Relaxed structures: InGeTe3

In InGeTe3, a fraction x of the In atoms was replaced by Ga. Every composition used one cell of 10 atoms with 2 of these sites, and the atoms and the lattice relaxed.

InGeTe3 (P-31m), relaxed in rVV10 (our DFT code):
{"group": "P-31m", "cell": {"a": 7.295, "c": 7.156}, "sites": [["Ge", "2e", 0, 0, 0.1725], ["In", "2c", "1/3", "2/3", 0], ["Te", "6k", 0, 0.3473, 0.2733]]}

InGeTe3 (P-31m), relaxed in r2SCAN+D3(BJ)-ATM (our DFT code):
{"group": "P-31m", "cell": {"a": 7.152, "c": 7.273}, "sites": [["Ge", "2e", 0, 0, 0.1654], ["In", "2c", "1/3", "2/3", 0], ["Te", "6k", 0, 0.3466, 0.2616]]}

InGeTe3 (P-31m), relaxed in SCAN+rVV10 (VASP):
{"group": "P-31m", "cell": {"a": 7.151, "c": 7.209}, "sites": [["Ge", "2e", 0, 0, 0.1668], ["In", "2c", "1/3", "2/3", 0], ["Te", "6k", 0, 0.3471, 0.2637]]}

InGeTe3 (P-31m), relaxed in HSE06+D3(BJ) (our DFT code):
{"group": "P-31m", "cell": {"a": 7.041, "c": 6.91}, "sites": [["Ge", "2e", 0, 0, 0.1727], ["In", "2c", "1/3", "2/3", 0], ["Te", "6k", 0, 0.3487, 0.2738]]}

InGaGe2Te6 (P312), relaxed in rVV10 (our DFT code):
{"group": "P312", "cell": {"a": 7.203, "c": 7.134}, "sites": [["Ga", "1c", "1/3", "2/3", 0], ["Ge", "2g", 0, 0, 0.1729], ["In", "1e", "2/3", "1/3", 0], ["Te", "6l", 0.0143, 0.3603, 0.2674]]}

InGaGe2Te6 (P312), relaxed in LDA (GPAW):
{"group": "P312", "cell": {"a": 6.937, "c": 6.918}, "sites": [["Ga", "1c", "1/3", "2/3", 0], ["Ge", "2g", 0, 0, 0.1729], ["In", "1e", "2/3", "1/3", 0], ["Te", "6l", 0.0166, 0.365, 0.2669]]}

InGaGe2Te6 (P312), relaxed in r2SCAN+D3(BJ)-ATM (our DFT code):
{"group": "P312", "cell": {"a": 7.058, "c": 7.235}, "sites": [["Ga", "1c", "1/3", "2/3", 0], ["Ge", "2g", 0, 0, 0.166], ["In", "1e", "2/3", "1/3", 0], ["Te", "6l", 0.0154, 0.3606, 0.2554]]}

InGaGe2Te6 (P312), relaxed in SCAN+rVV10 (VASP):
{"group": "P312", "cell": {"a": 7.047, "c": 7.194}, "sites": [["Ga", "1c", "1/3", "2/3", 0], ["Ge", "2g", 0, 0, 0.1671], ["In", "1e", "2/3", "1/3", 0], ["Te", "6l", 0.0164, 0.362, 0.2569]]}

InGaGe2Te6 (P312), relaxed in HSE06+D3(BJ) (our DFT code):
{"group": "P312", "cell": {"a": 6.95, "c": 6.89}, "sites": [["Ga", "1c", "1/3", "2/3", 0], ["Ge", "2g", 0, 0, 0.1729], ["In", "1e", "2/3", "1/3", 0], ["Te", "6l", 0.0153, 0.3624, 0.2666]]}

GaGeTe3 (P-31m), relaxed in rVV10 (our DFT code):
{"group": "P-31m", "cell": {"a": 7.108, "c": 7.091}, "sites": [["Ga", "2c", "1/3", "2/3", 0], ["Ge", "2e", 0, 0, 0.1736], ["Te", "6k", 0, 0.3592, 0.2626]]}

GaGeTe3 (P-31m), relaxed in LDA (GPAW):
{"group": "P-31m", "cell": {"a": 6.836, "c": 6.898}, "sites": [["Ga", "2c", "1/3", "2/3", 0], ["Ge", "2e", 0, 0, 0.1731], ["Te", "6k", 0, 0.3636, 0.2607]]}

GaGeTe3 (P-31m), relaxed in SCAN+rVV10 (VASP):
{"group": "P-31m", "cell": {"a": 6.945, "c": 7.147}, "sites": [["Ga", "2c", "1/3", "2/3", 0], ["Ge", "2e", 0, 0, 0.168], ["Te", "6k", 0, 0.3607, 0.2515]]}

GaGeTe3 (P-31m), relaxed in HSE06+D3(BJ) (our DFT code):
{"group": "P-31m", "cell": {"a": 6.862, "c": 6.861}, "sites": [["Ga", "2c", "1/3", "2/3", 0], ["Ge", "2e", 0, 0, 0.1733], ["Te", "6k", 0, 0.3612, 0.2592]]}
